Relaxed crystal structures

MoBr3 (C2/m), relaxed in rev-vdW-DF2:
{"group": "C2/m", "cell": {"a": 6.439, "b": 10.251, "c": 6.679, "beta": 106.52}, "sites": [["Mo", "4g", 0, 0.1335, 0], ["Br", "4i", 0.2508, 0, 0.28], ["Br", "8j", 0.2334, 0.3305, 0.2213]]}

Te2Br (P-1), relaxed in rev-vdW-DF2:
{"group": "P-1", "cell": {"a": 6.808, "b": 7.495, "c": 5.546, "alpha": 70.2, "beta": 109.26, "gamma": 67.77}, "sites": [["Te", "1a", 0, 0, 0], ["Te", "1e", 0.5, 0.5, 0], ["Te", "2i", 0.8468, 0.4878, 0.768], ["Br", "2i", 0.2959, 0.9656, 0.7437]]}

Te2Br (C2/m), relaxed in rev-vdW-DF2:
{"group": "C2/m", "cell": {"a": 10.593, "b": 7.837, "c": 5.114, "beta": 103.11}, "sites": [["Te", "4g", 0, 0.245, 0], ["Te", "4i", 0.3871, 0, 0.2752], ["Br", "4i", 0.1568, 0, 0.7287]]}

Te2Br (I4/mmm), relaxed in rev-vdW-DF2:
{"group": "I4/mmm", "cell": {"a": 8.607, "c": 6.595}, "sites": [["Te", "8h", 0.1611, 0.1611, 0], ["Br", "4c", 0, 0.5, 0]]}

Te2Br (Cmmm), relaxed in rev-vdW-DF2:
{"group": "Cmmm", "cell": {"a": 8.513, "b": 6.753, "c": 8.571}, "sites": [["Te", "8o", 0.165, 0, 0.1624], ["Br", "2b", 0.5, 0, 0], ["Br", "2d", 0, 0, 0.5]]}

TeBr2 (P21/c), relaxed in rev-vdW-DF2:
{"group": "P2_1/c", "cell": {"a": 4.531, "b": 5.92, "c": 7.315, "beta": 88.43}, "sites": [["Te", "2a", 0, 0, 0], ["Br", "4e", 0.2771, 0.3588, 0.1811]]}

Te7Br2 (C2/m), relaxed in rev-vdW-DF2:
{"group": "C2/m", "cell": {"a": 8.788, "b": 11.617, "c": 5.769, "beta": 93.3}, "sites": [["Te", "2a", 0, 0, 0], ["Te", "8j", 0.8651, 0.175, 0.3062], ["Te", "4g", 0, 0.3335, 0], ["Br", "4i", 0.3143, 0, 0.3847]]}

TeBr2 (P21/c), relaxed in r2SCAN+rVV10:
{"group": "P2_1/c", "cell": {"a": 4.525, "b": 5.921, "c": 7.277, "beta": 88.55}, "sites": [["Te", "2a", 0, 0, 0], ["Br", "4e", 0.2729, 0.3556, 0.1823]]}

Te2Br6 (C2/m), relaxed in rev-vdW-DF2:
{"group": "C2/m", "cell": {"a": 8.195, "b": 11.563, "c": 6.962, "beta": 120.1}, "sites": [["Te", "4g", 0, 0.1791, 0], ["Br", "4i", 0.2523, 0, 0.2694], ["Br", "8j", 0.2483, 0.3319, 0.2517]]}
